Relaxed structures from a DFT study of gaseous BCl(NEtMe); name: chloro(ethylmethylamido)boron

They can include metastable forms and fragments. An ion may have rearranged or come apart. Learned potentials proposed many of the starting structures.

The neutral form of BCl(NEtMe) (1 B, 3 C, 1 Cl, 8 H and 1 N atoms, doublet), relaxed in ωB97X-D3(BJ):
14
pbc="F F F"
B 1.21 -0.569 1.567
Cl 2.887 -0.222 1.966
C -1.156 -0.96 -0.969
C -0.946 -0.304 0.392
N 0.443 0.1 0.636
C 0.916 1.219 -0.173
H -0.925 -0.274 -1.799
H -2.206 -1.273 -1.081
H -0.517 -1.85 -1.071
H -1.232 -1.002 1.191
H -1.591 0.588 0.491
H 0.971 0.948 -1.24
H 0.23 2.077 -0.068
H 1.916 1.524 0.159

The cation of BCl(NEtMe) (1 B, 3 C, 1 Cl, 8 H and 1 N atoms, charge +1, singlet), relaxed in ωB97X-D3(BJ):
14
pbc="F F F"
B -0.285 -0.646 1.387
Cl -0.365 -1.794 2.55
C 0.705 -1.406 -1.018
C 0.277 0.045 -0.882
N -0.242 0.317 0.485
C -0.701 1.693 0.779
H 1.086 -1.594 -2.031
H -0.143 -2.094 -0.86
H 1.518 -1.655 -0.315
H 1.118 0.736 -1.049
H -0.528 0.301 -1.588
H -1.521 1.947 0.092
H 0.14 2.385 0.635
H -1.059 1.765 1.815

The anion of BCl(NEtMe) (1 B, 3 C, 1 Cl, 8 H and 1 N atoms, charge -1, singlet), relaxed in ωB97X-D3(BJ):
14
pbc="F F F"
B -0.167 -0.219 2.123
Cl 1.528 -1.205 2.299
C 1.293 0.291 -0.993
C 0.281 -0.699 -0.411
N -0.465 -0.156 0.716
C -1.64 0.592 0.314
H 1.82 -0.142 -1.864
H 2.039 0.544 -0.225
H 0.805 1.224 -1.32
H -0.434 -1.008 -1.199
H 0.813 -1.602 -0.081
H -2.365 -0.05 -0.228
H -1.386 1.443 -0.35
H -2.122 0.988 1.219

The neutral form of B(NEtMe) (1 B, 3 C, 8 H and 1 N atoms, singlet), relaxed in ωB97X-D3(BJ):
13
pbc="F F F"
B -1.815 1.017 0.967
C 1.473 0.573 -0.199
C 0.025 0.732 -0.646
N -0.941 0.186 0.311
C -0.97 -1.257 0.517
H 1.758 -0.486 -0.099
H 1.635 1.067 0.771
H 2.15 1.029 -0.939
H -0.14 0.245 -1.624
H -0.213 1.8 -0.779
H -1.142 -1.777 -0.44
H -0.028 -1.618 0.957
H -1.791 -1.511 1.204

The cation of B(NEtMe) (1 B, 3 C, 8 H and 1 N atoms, charge +1, doublet), relaxed in ωB97X-D3(BJ):
13
pbc="F F F"
B 1.195 0.396 -0.819
C -0.727 1.252 -1.027
C -0.84 0.11 -0.009
N 0.566 -0.3 0.133
C 1.01 -1.273 1.129
H -1.49 1.266 -1.819
H -0.603 2.245 -0.577
H 0.221 1.114 -1.72
H -1.447 -0.732 -0.372
H -1.242 0.468 0.951
H 0.789 -0.89 2.135
H 2.09 -1.435 1.026
H 0.479 -2.222 0.969
